Relaxed crystal structures

SiHF3 (Cmc21), relaxed in r2SCAN+rVV10:
{"group": "Cmc2_1", "cell": {"a": 5.672, "b": 5.838, "c": 8.108}, "sites": [["Si", "4a", 0, 0.0019, 0], ["H", "4a", 0, 0.2066, 0.402], ["F", "4a", 0, 0.2221, 0.8873], ["F", "8b", 0.2241, 0.0185, 0.1143]]}

SiH3I (Cmc21), relaxed in r2SCAN+rVV10:
{"group": "Cmc2_1", "cell": {"a": 7.447, "b": 6.06, "c": 8.658}, "sites": [["I", "4a", 0, 0.3644, 0], ["Si", "4a", 0, 0.0658, 0.1954], ["H", "4a", 0, 0.8556, 0.1092], ["H", "8b", 0.1645, 0.0973, 0.2882]]}

SiH3Br (Cmc21), relaxed in r2SCAN+rVV10:
{"group": "Cmc2_1", "cell": {"a": 6.959, "b": 5.663, "c": 8.621}, "sites": [["Br", "4a", 0, 0.3375, 0], ["Si", "4a", 0, 0.067, 0.1911], ["H", "4a", 0, 0.833, 0.116], ["H", "8b", 0.1758, 0.1105, 0.2825]]}

SiH3I (P21/c), relaxed in r2SCAN+rVV10:
{"group": "P2_1/c", "cell": {"a": 4.475, "b": 8.256, "c": 10.519, "beta": 102.5}, "sites": [["I", "4e", 0.634, 0.7293, 0.0566], ["Si", "4e", 0.9402, 0.9279, 0.2068], ["H", "4e", 0.167, 0.8327, 0.3002], ["H", "4e", 0.0867, 0.0376, 0.1274], ["H", "4e", 0.7217, 0.0138, 0.27]]}

SiH3Br (P21/c), relaxed in r2SCAN+rVV10:
{"group": "P2_1/c", "cell": {"a": 4.278, "b": 7.954, "c": 10.061, "beta": 102.45}, "sites": [["Br", "4e", 0.6633, 0.7269, 0.0676], ["Si", "4e", 0.9457, 0.9176, 0.2099], ["H", "4e", 0.1874, 0.8226, 0.3082], ["H", "4e", 0.093, 0.0328, 0.126], ["H", "4e", 0.713, 0.004, 0.2751]]}

Si2H6S (P42nm), relaxed in r2SCAN+rVV10:
{"group": "P4_2nm", "cell": {"a": 6.093, "c": 7.358}, "sites": [["S", "2a", 0, 0, 0], ["Si", "4c", 0.1833, 0.1833, 0.1994], ["H", "4c", 0.3317, 0.3317, 0.0987], ["H", "8d", 0.3078, 0.0269, 0.3137]]}

Si2H6S (Pnn2), relaxed in r2SCAN+rVV10:
{"group": "Pnn2", "cell": {"a": 4.468, "b": 7.198, "c": 7.489}, "sites": [["Si", "4c", 0.1537, 0.2051, 0], ["H", "4c", 0.1044, 0.6862, 0.0664], ["H", "4c", 0.1353, 0.8265, 0.402], ["H", "4c", 0.196, 0.6096, 0.6508], ["S", "2a", 0, 0, 0.8122]]}

Si2H6S (Pnn2), relaxed in r2SCAN+D4:
{"group": "Pnn2", "cell": {"a": 4.513, "b": 7.22, "c": 7.539}, "sites": [["Si", "4c", 0.152, 0.2043, 0], ["H", "4c", 0.1031, 0.6876, 0.0664], ["H", "4c", 0.1397, 0.8254, 0.4029], ["H", "4c", 0.1987, 0.6094, 0.6496], ["S", "2a", 0, 0, 0.8136]]}
